Relaxed structures: SrTa on amorphous HfO2

The learned potential PET-MAD made the oxide and the electrode by melting and quenching. DFT then relaxed the atoms toward forces of 0.1 eV/Å.

A periodic stack of oxide and electrode (Hf42O84Sr17Ta16), relaxed in r2SCAN:
159
Lattice="10.5 0 0 0 10.5 0 0 0 25.8991" pbc="T T T"
Hf 5.555 0.401 0.159
Hf 4.165 5.984 0.196
O 0.403 10.047 0.206
O 7.34 9.549 0.531
Hf 7.212 7.229 0.677
O 9.244 2.706 0.887
O 1.564 2.264 0.987
O 0.664 7.788 1.29
O 5.828 5.892 1.44
O 0.882 4.784 1.549
O 4.777 9.698 1.474
O 3.637 4.512 1.576
O 9.091 0.335 1.784
O 6.345 1.321 1.899
O 3.547 7.128 1.863
O 8.865 6.656 2.054
Hf 0.235 9.532 2.312
Hf 2.271 3.471 2.533
Hf 0.213 6.308 2.625
O 6.781 7.976 2.59
Hf 7.256 9.913 2.586
O 2.153 10.026 2.585
Hf 9.215 2.16 2.9
Hf 3.812 8.84 3.012
Hf 4.672 5.668 3.161
O 3.346 1.838 3.286
O 9.005 9.036 3.52
Hf 5.339 1.801 3.57
O 0.359 3.191 3.629
O 5.376 3.759 3.631
O 0.124 0.673 3.719
O 0.909 7.913 3.814
O 5.41 10.165 3.94
O 7.906 0.836 4.011
O 2.741 4.875 3.976
O 8.175 3.422 4.063
Hf 8.155 7.15 4.125
O 4.404 7.337 4.303
O 9.786 5.773 4.364
O 6.53 5.893 4.403
Hf 2.008 0.731 4.561
O 2.93 9.502 4.977
O 7.01 8.469 5.339
Hf 9.294 0.042 5.353
Hf 9.791 3.926 5.362
Hf 6.512 4.046 5.428
O 5.883 1.856 5.574
O 2.386 2.34 5.739
Hf 1.343 8.209 5.739
Hf 5.985 10.167 5.943
Hf 2.588 4.491 5.998
O 4.62 4.936 5.987
O 9.607 1.944 6.115
Hf 5.577 7.027 6.11
O 0.779 10.281 6.057
O 2.189 6.521 6.384
O 8.251 4.275 6.606
O 0.726 4.238 6.756
O 7.802 10.35 6.816
Ta 8.545 8.064 6.925
O 4.987 8.858 7.002
O 10.444 7.896 7.269
Sr 1.036 1.856 7.706
Ta 7.516 5.747 7.832
Sr 7.702 2.102 7.902
Ta 5.168 4.804 7.976
Sr 0.756 6.033 8.497
Sr 5.387 8.094 9.315
Sr 4.189 2.115 10.544
Sr 7.69 3.772 11.392
Sr 10.277 10.155 11.38
Sr 1.122 3.918 12.114
Sr 6.434 9.894 12.874
Ta 2.248 1.015 13.479
Sr 5.237 5.544 14.043
Ta 10.04 1.713 14.142
Ta 5.179 2.315 14.132
Sr 2.292 8.19 14.173
Sr 9.307 6.255 14.371
Ta 7.885 3.246 14.873
Ta 2.588 3.064 15.042
Ta 9.356 9.755 15.089
Ta 4.031 0.459 15.562
Ta 7.058 0.904 15.637
Ta 1.231 0.447 15.986
Ta 0.053 3.391 16.233
Ta 4.88 2.593 16.861
Ta 9.306 1.101 17.022
Sr 6.676 8.317 17.026
Sr 3.028 5.541 17.502
Ta 2.107 2.306 17.678
Sr 7.484 4.601 18.083
Sr 10.326 8.287 18.178
Sr 3.708 9.617 18.732
O 5.961 2.728 18.76
Hf 6.853 0.881 19.032
O 8.918 0.531 19.052
O 6.225 9.507 19.246
O 0.178 5.84 19.411
O 7.807 7.208 19.369
Hf 0.31 0.92 19.67
O 4.787 7.233 19.727
Hf 4.168 2.958 19.826
O 1.464 9.553 19.785
Hf 0.954 4.025 19.864
O 2.154 2.123 19.981
O 2.91 4.811 19.965
O 4.368 0.899 20.293
O 8.272 4.597 20.453
O 10.11 2.591 20.633
Hf 9.189 6.375 20.662
Hf 6.441 8.059 20.661
O 5.393 4.451 20.836
O 6.891 1.63 21.002
O 9.877 8.403 21.07
Hf 4.02 6.014 21.188
Hf 2.893 0.982 21.648
Hf 7.054 3.572 21.593
Hf 1.341 8.784 21.662
O 0.744 0.566 21.808
O 2.203 6.943 21.813
O 7.235 9.583 21.888
O 1.232 3.85 22.074
O 7.835 7.061 22.134
O 5.089 7.518 22.291
O 10.21 6.04 22.401
O 3.154 9.541 22.357
Hf 10.427 2.4 22.667
O 8.425 2.329 22.825
O 3.58 4.944 22.885
Hf 8.841 8.708 22.908
Hf 6.977 0.823 22.957
O 5.813 2.617 23.296
O 7.346 4.699 23.262
Hf 1.556 5.467 23.306
O 0.393 8.735 23.507
O 2.424 1.607 23.572
Hf 3.82 3.134 23.765
Hf 4.33 8.507 23.868
O 8.62 10.448 23.889
Hf 8.891 5.854 23.966
O 9.963 4.033 24.064
O 5.535 10.146 24.087
O 0.164 1.703 24.743
O 2.874 6.981 24.663
O 8.489 7.702 24.694
O 2.135 4.056 24.796
Hf 6.853 3.692 24.922
O 0.378 6.233 24.904
O 5.044 4.33 25.147
O 2.798 9.487 25.107
O 7.178 1.637 25.25
O 5.46 7.442 25.301
Hf 1.185 8.135 25.282
Hf 2.071 0.871 25.433
O 4.012 1.615 25.579
Hf 9.064 0.786 25.719
O 7.874 5.281 25.702
Hf 0.387 3.675 25.82

A periodic stack of oxide and electrode (Hf42O84Sr17Ta16), relaxed in r2SCAN:
159
Lattice="10.5 0 0 0 10.5 0 0 0 25.058" pbc="T T T"
O 9.683 7.522 0.012
O 4.524 1.377 0.343
Hf 7.681 10.484 0.255
Hf 2.879 7.191 0.443
O 1.407 5.644 0.535
O 7.359 1.974 0.69
O 9.508 9.81 0.964
O 3.833 9.024 1.305
O 10.321 2.842 1.359
O 2.324 0.694 1.614
Hf 0.224 0.936 1.582
Hf 5.664 8.104 1.616
O 7.054 6.547 1.699
O 2.794 3.517 1.829
O 1.534 8.052 1.763
O 5.483 3.441 1.904
O 6.558 9.998 1.87
Hf 0.85 4.413 1.994
O 4.124 6.456 1.961
Hf 10.067 7.898 2.157
Hf 3.875 1.902 2.282
O 9.681 5.907 2.288
Hf 7.378 2.602 2.68
O 8.783 1.099 2.997
Hf 2.475 9.421 2.968
Hf 4.174 4.872 3.185
O 0.58 10.189 3.176
O 8.521 8.297 3.441
O 1.914 5.133 3.554
Hf 7.806 6.042 3.609
O 3.751 0.321 3.738
O 8.227 4.081 3.681
O 5.833 8.38 3.707
O 6.188 1.499 3.752
O 0.883 2.492 3.942
Hf 7.134 10.046 3.868
O 0.488 7.59 4.036
O 3.84 2.905 4.12
O 5.892 5.405 4.159
O 3.103 8.076 4.42
Hf 10.108 1.036 4.719
Hf 2.096 3.49 5.195
Hf 1.809 6.576 5.157
O 3.543 5.21 5.253
O 8.796 6.401 5.313
O 8.586 10.158 5.263
Hf 4.441 1.285 5.521
Hf 9.807 8.462 5.516
Hf 4.739 8.62 5.515
O 6.009 10.26 5.581
O 0.464 10.167 5.844
O 9.253 2.364 5.903
O 0.757 4.835 6.003
Hf 9.186 4.375 6.113
O 2.624 1.973 6.358
Hf 5.307 4.941 6.445
O 5.203 2.854 6.521
O 3.737 10.008 6.526
O 0.867 7.58 6.598
O 7.276 4.667 6.663
O 5.32 7.147 6.69
Sr 7.73 0.985 7.469
Sr 1.696 0.008 7.793
Sr 7.509 7.312 7.978
Sr 0.464 6.052 8.394
Sr 3.824 2.936 8.751
Ta 7.756 4.323 8.759
Sr 4.114 7.5 8.992
Ta 9.8 2.895 9.964
Ta 5.88 5.084 10.624
Ta 6.911 2.481 10.678
Ta 4.561 0.615 11.117
Ta 9.134 0.719 11.234
Ta 8.482 5.11 11.255
Sr 1.571 5.049 11.514
Sr 1.363 8.905 11.527
Ta 1.789 1.668 11.566
Sr 7.013 8.6 11.764
Ta 4.329 3.132 12.135
Ta 9.331 2.887 12.616
Ta 6.555 1.429 13.113
Ta 6.768 4.126 13.174
Ta 3.548 0.666 13.559
Sr 4.293 6.393 13.764
Ta 2.001 3.026 13.943
Sr 10.408 0.14 14.425
Sr 9.44 6.458 14.405
Ta 4.716 2.759 14.951
Sr 8.573 3.103 15.942
Sr 5.98 10.112 15.934
Ta 2.543 1.663 16.009
Sr 1.833 4.872 17.114
Sr 6.322 6.218 17.367
Sr 2.419 9.097 18.001
O 2.094 2.559 18.113
O 6.941 10.222 18.287
Hf 4.028 1.882 18.36
O 9.189 2.633 18.409
O 5.941 2.55 18.62
O 2.254 6.481 18.895
O 4.833 7.952 18.9
O 0.684 0.196 19.011
O 4.871 5.071 18.978
O 4.033 0.068 19.123
Hf 7.613 1.486 19.109
Hf 0.529 2.165 19.26
O 0.308 4.559 19.273
Hf 8.829 4.658 19.293
O 7.593 6.338 19.424
Hf 5.676 9.617 19.662
Hf 3.908 6.535 20.018
O 9.854 7.799 19.964
Hf 5.519 3.805 20.319
O 7.632 3.349 20.399
O 9.075 0.727 20.512
O 3.892 2.603 20.456
Hf 0.917 6.374 20.454
O 1.856 8.611 20.477
Hf 0.014 9.61 20.591
O 6.442 0.824 20.703
Hf 8.184 7.303 21.101
O 1.149 2.232 21.152
O 6.619 8.69 21.209
O 9.151 5.487 21.339
O 3.961 4.906 21.415
O 1.406 4.862 21.753
O 6.335 5.042 21.764
O 4.519 7.404 21.895
Hf 2.771 3.308 22.066
Hf 7.808 1.045 22.213
O 9.097 8.934 22.191
Hf 2.554 8.15 22.345
O 0.886 10.155 22.346
O 9.206 2.622 22.486
Hf 8.019 4.243 22.613
O 0.615 7.279 22.552
O 6.706 2.584 23.022
O 7.258 6.96 23.04
Hf 0.44 1.687 23.052
O 2.713 1.524 23.166
Hf 4.91 5.652 23.152
Hf 5.864 8.635 23.161
O 4.046 9.537 23.238
O 6.632 10.483 23.54
Hf 0.776 5.424 23.601
O 2.819 6.309 23.616
O 1.158 3.431 23.719
O 4.209 3.819 23.714
O 9.138 0.457 23.763
Hf 10.328 9.132 23.857
O 9.243 5.118 24.03
O 1.91 8.714 24.347
O 6.622 4.818 24.413
Hf 2.994 0.197 24.567
O 4.948 7.235 24.639
O 0.885 0.525 24.738
Hf 5.717 2.958 24.782
Hf 7.933 6.492 24.899
O 7.038 8.501 25.027

A periodic stack of oxide and electrode (Hf42O84Sr17Ta16), relaxed in r2SCAN:
159
Lattice="10.5 0 0 0 10.5 0 0 0 25.0921" pbc="T T T"
O 6.727 0.732 0.046
Hf 0.931 4.376 0.027
O 1.5 0.947 0.094
O 4.846 5.305 0.613
O 10.468 6.097 0.659
Hf 6.272 9.284 0.661
O 9.739 8.583 0.789
O 7.801 5.226 0.955
Hf 1.104 7.891 1.22
Hf 10.423 1.469 1.329
O 2.573 6.499 1.256
O 4.653 0.005 1.42
O 8.271 2.229 1.357
O 2.541 3.835 1.419
O 7.529 7.679 1.439
O 4.841 2.647 1.609
O 10.396 3.505 1.722
O 2.408 9.37 1.731
O 5.059 8.011 1.777
Hf 6.086 6.24 1.897
Hf 6.374 1.454 2.091
O 7.232 10.059 2.35
Hf 8.527 4.041 2.4
O 1.48 1.47 2.604
Hf 8.88 8.853 2.691
O 9.88 0.132 2.848
Hf 2.915 5.309 2.869
O 0.276 7.855 3.08
Hf 3.994 9.341 3.133
Hf 3.375 2.006 3.317
O 7.179 5.469 3.41
O 4.742 6.01 3.426
O 7.187 2.824 3.539
O 5.148 0.904 3.646
O 3.875 3.803 4.025
O 2.964 7.714 4.008
O 9.383 4.587 4.135
O 2.877 0.153 4.323
O 1.532 5.368 4.262
Hf 0.738 0.696 4.364
O 8.354 7.923 4.369
Hf 5.69 4.693 4.801
O 1.804 2.519 4.915
O 5.128 9.051 4.865
O 9.813 2.032 4.951
Hf 1.08 7.5 4.96
Hf 8.325 6.038 5.189
O 0.642 9.449 5.413
Hf 7.866 2.641 5.517
Hf 0.339 3.951 5.452
Hf 4.954 0.766 5.696
O 6.273 6.515 5.735
Hf 4.29 7.345 5.681
O 7.019 0.854 5.967
O 5.57 2.961 5.993
O 10.27 6.285 5.989
Hf 3.371 3.193 6.173
O 4.174 5.251 6.25
Sr 7.274 9.022 6.313
O 2.42 7.512 6.555
O 9.118 3.731 6.768
O 1.56 3.966 7.073
O 3.63 1.424 7.181
Sr 2.249 9.794 7.525
Sr 6.431 5.053 7.956
Sr 2.712 5.803 8.401
Sr 9.796 6.872 8.377
Sr 10.351 2.911 8.764
Sr 4.261 1.95 9.822
Sr 5.781 8.402 10.32
Sr 10.358 9.901 11.196
Ta 4.405 5.055 11.301
Ta 7.403 5.701 11.316
Ta 1.706 4.166 11.514
Ta 10.024 6.182 11.633
Ta 2.082 6.829 11.908
Ta 9.345 3.564 12.046
Ta 6.28 3.907 12.854
Ta 3.706 2.872 13.056
Ta 8.036 7.978 13.215
Ta 0.915 2.21 13.303
Sr 3.357 9.799 13.278
Sr 7.14 0.786 13.362
Ta 5.843 6.699 13.511
Ta 3.567 5.4 13.78
Ta 0.094 7.627 13.806
Ta 8.426 5.473 13.983
Ta 0.866 4.941 14.085
Ta 9.428 3.173 14.772
Sr 10.173 10.417 16.097
Sr 5.981 4.16 16.163
Sr 2.55 7.357 16.247
Sr 2.41 2.903 16.342
Sr 6.051 8.503 16.561
Sr 9.42 6.541 16.857
O 1.112 6.878 18.23
O 4.53 4.419 18.313
O 3.999 7.897 18.356
O 0.909 10.347 18.495
O 1.472 3.092 18.643
O 6.727 6.553 18.556
O 9.502 5.05 18.861
O 9.199 8.462 18.851
O 6.214 9.539 18.886
O 6.893 3.037 19.147
Hf 1.029 4.989 19.164
Hf 0.687 8.463 19.306
Hf 4.537 6.2 19.392
O 3.925 1.051 19.491
Hf 7.645 4.957 19.533
Hf 0.874 1.484 19.644
Hf 4.823 2.938 19.724
Hf 4.332 9.513 19.698
Hf 7.455 8.2 19.761
O 9.472 1.605 19.939
O 2.793 5.619 20.153
O 2.356 9.007 20.527
O 5.691 4.929 20.684
O 5.344 7.749 20.685
Hf 7.758 2.092 20.834
O 8.066 6.504 20.839
O 0.555 4.589 21.038
O 0.35 7.429 21.024
O 3.488 3.211 21.188
O 5.759 1.982 21.326
O 8.093 3.953 21.41
O 1.616 1.591 21.469
O 7.582 9.156 21.585
O 4.727 10.043 21.652
Hf 9.728 5.969 22.025
Hf 3.776 1.334 22.106
Hf 2.384 4.742 22.241
O 0.133 10.059 22.265
Hf 1.587 8.514 22.411
O 8.237 1.128 22.569
O 2.784 6.78 22.599
Hf 5.827 8.556 22.558
Hf 6.357 4.938 22.686
O 2.501 10.383 23.044
O 4.328 4.621 23.232
Hf 8.913 9.635 23.153
Hf 0.764 1.343 23.343
O 0.594 5.279 23.348
O 5.585 6.732 23.35
O 9.853 7.739 23.309
O 8.18 5.742 23.407
O 2.094 3.102 23.679
O 6.595 3.405 23.936
O 4.132 1.549 24.078
O 7.385 8.611 24.13
O 10.071 2.816 24.339
O 4.761 9.067 24.262
Hf 7.991 2.083 24.359
Hf 3.659 6.541 24.444
O 2.115 8.341 24.485
O 9.546 0.429 24.622
Hf 3.968 3.463 24.971
Hf 8.756 6.858 25.015
Hf 3.182 10.218 25.034

A periodic stack of oxide and electrode (Hf42O84Sr17Ta16), relaxed in r2SCAN:
159
Lattice="10.5 0 0 0 10.5 0 0 0 25.9033" pbc="T T T"
O 9.378 0.548 0.129
O 4.671 0.623 0.169
O 8.982 8.607 0.174
Hf 5.647 4.67 0.302
Hf 3.084 1.996 0.35
Hf 3.409 7.199 0.447
O 1.123 1.635 0.508
Hf 7.408 7.319 0.674
O 9.271 6.123 1.031
O 8.826 3.116 1.108
O 7.061 10.495 1.073
O 5.437 7.982 1.173
O 1.65 6.436 1.297
O 3.08 8.953 1.448
O 4.135 5.682 1.593
O 0.608 9.714 1.741
Hf 7.12 2.062 1.806
Hf 5.002 9.901 1.766
O 6.874 5.595 1.858
O 2.71 3.249 1.967
O 5.484 3.375 2.023
Hf 9.091 9.735 2.023
O 3.317 0.883 2.339
Hf 8.965 4.721 2.43
O 7.846 8.201 2.535
Hf 2.302 5.069 2.752
O 8.551 0.893 2.975
O 0.247 3.897 2.951
O 5.783 1.044 3.08
Hf 2.105 9.967 3.115
O 7.704 3.372 3.338
Hf 5.305 5.349 3.332
Hf 4.095 2.653 3.492
O 4.453 9.379 3.715
O 1.013 0.899 4.136
O 3.479 6.188 4.138
O 9.684 9.183 4.089
O 8.619 5.715 4.225
O 0.891 5.85 4.469
Hf 7.856 7.703 4.46
Hf 0.707 2.801 4.564
O 2.576 3.673 4.583
O 5.947 7.035 4.617
O 5.535 3.907 4.727
O 2.118 8.719 4.774
Hf 5.528 0.204 4.985
Hf 8.862 0.449 4.984
O 9.339 2.437 5.204
Hf 4.121 7.914 5.24
O 7.315 9.523 5.179
O 4.09 1.476 5.28
Hf 7.408 3.354 5.337
O 7.055 1.441 5.706
Hf 2.317 5.383 5.84
Hf 0.415 8.531 5.941
Hf 9.82 5.574 5.954
O 9.018 7.486 6.145
O 0.685 4.023 6.378
O 4.841 9.411 6.394
O 9.747 10.163 6.619
O 8.196 4.549 6.746
O 3.537 6.734 6.723
O 0.889 6.686 6.808
Sr 3.647 0.78 7.712
Sr 7.609 9.141 7.909
Ta 0.338 10.418 8.375
Sr 2.208 7.326 8.705
Sr 0.842 3.365 8.942
Sr 7.449 4.313 9.217
Ta 9.157 1.039 10.293
Ta 6.328 0.946 10.389
Ta 10.227 8.832 10.365
Ta 1.397 0.402 10.842
Sr 4.452 8.601 11.037
Ta 7.598 9.478 11.505
Sr 4.166 3.285 11.754
Ta 7.83 1.79 12.504
Ta 0.273 2.281 12.451
Sr 1.188 6.387 12.727
Ta 9.943 10.132 12.736
Ta 5.609 0.373 13.037
Sr 8.202 5.025 13.571
Sr 2.318 10.383 14.133
Ta 7.798 9.976 14.443
Sr 5.125 7.197 14.61
Ta 9.491 1.744 14.659
Ta 6.497 2.163 15.097
Sr 2.959 3.093 15.771
Ta 5.49 10.309 15.758
Sr 10.084 8.323 16.372
Ta 8.069 0.895 16.898
Sr 9.762 3.968 17.523
Sr 6.125 4.604 17.805
Ta 5.476 1.335 17.86
Sr 2.941 9.419 17.988
Sr 6.895 8.476 18.19
O 9.278 1.802 18.494
O 0.559 8.871 18.916
Hf 10.311 0.226 19.255
O 5.712 2.698 19.484
O 7.991 4.112 19.49
Hf 7.678 2.112 19.717
O 4.098 0.752 19.769
O 1.872 6.074 19.938
O 5.917 6.053 19.896
O 3.724 8.261 19.964
Hf 0.232 7.258 20.18
O 3.552 4.292 20.308
O 6.306 9.5 20.27
Hf 3.963 6.293 20.368
O 8.624 7.677 20.351
O 8.72 0.222 20.549
Hf 1.424 4.121 20.669
Hf 7.809 5.696 20.792
Hf 4.359 2.537 20.98
O 9.935 5.491 21.029
Hf 4.476 9.756 21.019
O 0.62 0.443 21.3
O 2.382 2.42 21.329
Hf 7.602 8.94 21.609
O 10.29 2.986 21.654
O 7.354 1.915 21.786
O 0.874 7.909 21.858
O 7.02 7.058 22.245
Hf 9.467 1.21 22.261
O 3.893 6.591 22.374
O 4.279 1.005 22.472
O 7.823 4.535 22.5
O 2.921 9.533 22.543
O 1.524 4.816 22.575
O 5.63 9.121 22.681
Hf 2.037 1.004 22.76
O 4.957 3.622 22.763
Hf 9.874 4.604 23.031
O 8.573 9.939 23.108
Hf 2.238 7.713 23.229
Hf 6.806 2.889 23.477
Hf 3.212 4.44 23.821
O 9.807 6.438 23.797
Hf 5.707 7.163 23.773
O 0.287 0.819 23.892
O 8.9 2.612 23.892
O 2.344 2.628 24.082
Hf 4.614 10.263 24.145
O 6.437 0.877 24.154
O 3.988 8.283 24.586
O 2.202 6.144 24.691
O 2.637 0.224 24.798
O 4.579 5.797 24.806
O 1.117 8.342 24.887
O 6.633 8.586 24.934
Hf 7.825 10.16 24.982
O 0.133 4.381 25.071
O 6.925 6.026 25.114
Hf 0.22 6.459 25.529
Hf 10.058 2.549 25.587
O 6.693 3.101 25.554
O 3.994 3.611 25.556
Hf 0.827 10.19 25.605

A periodic stack of oxide and electrode (Hf42O84Sr17Ta16), relaxed in r2SCAN:
159
Lattice="10.5 0 0 0 10.5 0 0 0 25.4566" pbc="T T T"
Hf 6.154 3.633 0.063
Hf 5.095 9.831 0.099
Hf 1.498 0.938 0.491
Hf 8.141 0.702 0.613
O 8.322 4.812 0.591
Hf 0.489 8.366 0.658
O 9.962 1.778 0.849
O 0.436 4.222 1.103
O 6.26 1.849 1.234
O 9.335 9.597 1.255
O 7.404 7.006 1.588
O 6.823 9.885 1.605
O 1.993 7.388 1.741
O 1.529 9.781 1.707
O 2.726 4.989 1.809
O 4.397 9.185 1.942
O 6.058 4.42 2
O 10.062 7.104 2.047
O 1.729 1.945 2.248
Hf 7.868 5.184 2.612
Hf 10.348 2.917 2.654
Hf 8.521 8.368 2.651
O 8.239 2.911 2.791
Hf 1.197 5.812 2.878
Hf 2.729 8.765 3.012
O 4.493 1.165 3.12
Hf 6.02 2.661 3.066
O 9.788 4.792 3.393
Hf 5.698 10.017 3.378
Hf 2.844 2.046 3.905
O 1.579 3.784 3.962
O 8.174 6.659 4.057
O 2.174 10.42 4.129
O 6.858 1.136 4.159
O 9.997 1.594 4.19
O 7.271 9.031 4.15
O 9.862 9.187 4.2
O 1.915 7.293 4.306
O 4.538 3.324 4.405
O 7.161 4.159 4.629
O 4.46 8.842 4.559
Hf 0.515 0.149 5.168
Hf 8.231 2.24 5.197
Hf 9.076 5.508 5.436
O 1.854 1.825 5.724
Hf 8.494 8.938 5.776
O 9.732 3.6 6.049
Hf 1.402 3.982 6.041
Hf 5.471 4.127 6.069
Hf 1.141 7.252 6.211
O 8.777 0.421 6.257
Hf 4.801 8.02 6.375
O 9.422 7.208 6.467
O 6.652 2.525 6.577
O 5.475 6.112 6.588
O 0.57 9.258 6.646
O 3.436 3.971 6.708
O 6.778 8.648 6.786
O 2.973 7.5 7.056
O 1.066 5.495 7.345
Sr 3.219 1.689 7.781
Sr 6.79 0.55 8.035
Sr 7.266 6.877 8.476
Sr 9.872 3.834 8.688
Sr 3.103 5.433 8.74
Sr 10.483 9.955 9.025
Sr 3.509 8.92 10.008
Ta 1.726 2.004 11.009
Sr 6.854 3.929 11.405
Ta 9.804 1.286 11.792
Ta 0.114 4.057 11.919
Sr 7.002 9.53 11.866
Ta 1.239 6.531 12.188
Ta 9.852 8.336 12.154
Ta 2.769 4.269 12.302
Ta 1.422 10.012 12.645
Sr 4.467 1.287 13.291
Ta 9.391 5.922 13.631
Ta 1.379 2.029 13.792
Sr 3.788 7.523 13.835
Ta 9.196 2.998 14.032
Ta 9.64 0.09 14.265
Ta 1.148 4.69 14.568
Ta 0.33 8.032 14.696
Sr 6.191 4.784 15.23
Ta 1.83 10.212 15.673
Sr 7.212 8.463 15.844
Ta 0.244 1.893 16.215
Sr 7.377 1.498 16.706
Ta 10.07 9.769 16.91
Sr 9.3 5.454 17.128
O 6.926 6.479 17.056
Sr 3.413 2.85 17.205
Sr 2.499 6.859 17.624
O 6.973 3.86 17.773
Hf 5.929 5.633 18.437
Hf 1.952 10.329 18.776
O 0.284 6.296 19.022
O 10.365 9.368 18.987
O 2.153 1.782 19.101
O 9.598 3.744 19.062
O 4.609 6.973 19.102
O 7.443 1.318 19.233
O 4.88 2.435 19.385
Hf 7.781 3.298 19.544
O 2.222 8.369 19.67
O 6.27 9.363 19.664
Hf 0.792 4.458 19.79
Hf 8.499 10.048 19.833
O 3.835 10.31 19.868
O 2.904 4.496 20.115
Hf 5.676 0.719 20.229
O 6.924 5.062 20.205
Hf 0.355 7.864 20.291
Hf 4.418 8.425 20.396
Hf 3.275 2.524 20.621
O 9.874 0.554 20.958
O 8.755 8.428 21.095
O 1.05 2.935 21.177
O 0.944 5.874 21.488
O 7.773 3.073 21.564
O 7.245 0.231 21.676
O 4.691 1.485 21.824
O 5.013 5.668 21.994
Hf 3.001 5.369 22.089
O 3.296 7.594 22.089
O 5.572 8.663 22.136
Hf 0.486 1.433 22.238
O 0.634 8.322 22.238
Hf 6.892 4.896 22.285
O 3.23 3.431 22.547
O 2.318 0.518 22.662
Hf 7.495 8.93 22.768
O 7.189 6.879 22.875
Hf 7.455 1.744 23.112
Hf 10.49 6.519 23.304
O 9.61 2.237 23.374
O 6.118 3.335 23.399
Hf 2.143 9.019 23.379
Hf 4.966 7.14 23.548
O 8.777 5.11 23.553
Hf 3.882 1.845 23.745
O 0.771 4.882 24.121
O 3.349 5.746 24.071
O 5.675 0.817 24.2
O 8.127 10.469 24.187
O 1.344 7.436 24.506
O 9.28 7.696 24.483
O 3.854 8.628 24.479
O 1.745 2.519 24.688
O 5.986 5.59 24.683
O 6.392 8.355 24.682
O 0.829 9.981 24.662
Hf 9.759 3.663 24.908
O 7.872 2.54 25.007
Hf 7.704 6.581 25.073
O 4.183 3.283 25.26
O 3.416 0.55 25.354
Hf 2.451 4.441 25.424

A periodic stack of oxide and electrode (Hf42O84Sr17Ta16), relaxed in r2SCAN:
159
Lattice="10.5 0 0 0 10.5 0 0 0 25.0688" pbc="T T T"
O 9.945 0.138 0.12
O 4.332 3.481 0.158
Hf 3.201 1.793 0.335
Hf 6.533 2.814 0.631
O 0.511 5.517 0.569
Hf 5.598 10.193 0.817
Hf 5.975 6.261 0.923
O 1.567 8.165 0.912
O 8.543 3.578 0.997
O 4.324 8.617 1.042
O 7.109 8.892 1.133
O 3.76 6.024 1.216
O 9.541 8.073 1.211
Hf 0.033 3.494 1.303
O 2.287 0.412 1.589
O 4.959 1.547 1.604
O 2.215 3.098 1.784
O 7.909 6.167 1.776
Hf 0.416 9.731 1.786
O 5.879 4.396 2.153
O 0.013 1.809 2.398
Hf 3.796 4.39 2.354
Hf 0.693 6.888 2.413
O 7.267 2.257 2.722
O 10.002 4.766 2.881
O 5.79 7.286 2.918
Hf 7.951 8.176 2.852
O 5.743 10.049 2.913
O 8.97 9.958 2.873
Hf 7.94 4.219 3.013
Hf 4.183 8.737 3.231
Hf 2.129 1.426 3.385
O 2.345 7.841 3.518
O 1.77 5.411 3.6
Hf 5.616 1.46 3.846
O 0.853 10.322 3.778
O 3.755 2.745 3.862
O 9.728 7.345 3.919
Hf 9.259 1.184 3.962
O 4.309 5.316 4.082
O 3.582 0.102 4.168
O 7.541 5.531 4.448
O 9.003 3.183 4.546
Hf 0.383 4.282 4.744
O 1.044 2.401 4.81
O 7.331 8.199 4.809
O 7.402 0.796 4.859
Hf 5.85 6.532 5.002
O 4.371 8.011 5.144
O 5.916 3.173 5.198
Hf 2.773 6.478 5.159
Hf 0.616 9.232 5.507
Hf 8.764 6.897 5.724
O 9.777 0.385 5.756
Hf 4.098 3.693 5.754
O 2.091 4.622 6.001
O 9.837 5.232 6.21
O 1.327 7.404 6.163
Hf 4.198 0.169 6.309
O 4.458 5.708 6.426
Hf 7.837 10.138 6.395
O 2.006 10.171 6.462
O 9.349 8.599 6.608
Sr 7.73 3.722 6.669
O 7.065 6.468 6.739
O 3.613 2.025 6.83
O 5.894 9.822 6.947
Sr 1.084 1.76 7.268
Sr 0.789 5.922 8.21
Sr 5.49 7.639 8.203
Sr 2.282 9.404 9.914
Sr 8.207 1.08 9.97
Sr 3.858 4.065 10.369
Sr 7.519 5.408 10.852
Ta 4.792 7.689 11.595
Ta 5.376 10.495 11.774
Ta 10.196 7.681 11.885
Ta 7.765 8.824 12.059
Sr 0.14 3.508 12.164
Ta 2.948 1.328 12.288
Ta 2.184 6.609 12.352
Ta 0.207 10.162 12.575
Ta 5.73 2.767 12.873
Ta 3.132 9.177 13.268
Ta 7.498 0.72 13.485
Ta 4.416 6.006 13.593
Ta 3.336 3.556 13.681
Ta 5.874 8.727 13.918
Ta 0.823 8.139 14.239
Ta 4.662 0.898 14.326
Sr 7.921 6.095 14.454
Ta 8.921 9.293 14.492
Sr 1.398 1.003 15.325
Sr 0.891 5.357 16.244
Sr 4.991 3.758 16.468
Sr 8.461 2.676 16.593
Sr 3.829 7.972 16.594
Sr 6.634 10.328 17.057
O 6.506 2.185 18.007
Sr 0.157 9.036 18.096
O 1.89 0.597 18.332
O 10.062 6.671 18.4
Hf 0.877 2.326 18.469
Hf 8.057 6.176 18.516
O 7.173 8.019 18.606
O 6.438 4.974 18.8
O 4.897 9.828 18.872
O 9.541 1.993 19.003
O 1.51 4.116 19.04
O 3.962 2.576 19.268
Hf 3.452 0.569 19.615
Hf 5.946 3.26 19.581
Hf 0.639 5.795 19.897
Hf 6.256 8.913 20.106
O 9.558 9.905 20.144
O 9.049 5.257 20.193
O 2.729 5.831 20.626
Hf 8.755 1.188 20.66
O 2.715 9.462 20.748
O 6.977 0.19 20.797
O 7.439 2.842 20.832
Hf 2.829 3.679 20.873
O 0.681 7.527 21.05
O 2.369 1.67 21.145
O 4.805 3.883 21.297
O 4.994 7.778 21.253
O 7.752 8.058 21.445
O 0.727 4.432 21.541
O 4.652 0.535 21.607
Hf 2.826 7.591 21.555
Hf 8.565 4.298 21.837
Hf 9.78 8.791 21.794
O 9.553 2.398 22.123
O 6.834 5.306 22.282
O 0.711 10.141 22.481
Hf 2.883 0.115 22.567
Hf 6.4 7.255 22.741
O 8.641 0.071 22.817
Hf 6.243 0.663 22.833
O 2.935 3.952 22.995
Hf 5.056 4.303 23.311
O 3.227 8.746 23.295
O 9.494 5.245 23.385
O 2.006 6.553 23.355
Hf 10.433 1.178 23.539
O 6.222 2.596 23.484
Hf 1.087 4.77 23.451
O 6.385 9.287 23.64
O 9.503 8.029 23.696
O 4.798 6.406 23.895
O 1.957 1.244 23.951
O 4.436 0.569 24.238
O 0.394 3.06 24.459
O 7.284 7.064 24.54
Hf 8.377 9.417 24.704
O 6.503 4.676 24.849
Hf 3.053 7.475 24.88
O 7.125 0.823 25.052
Hf 9.152 6.421 25.056
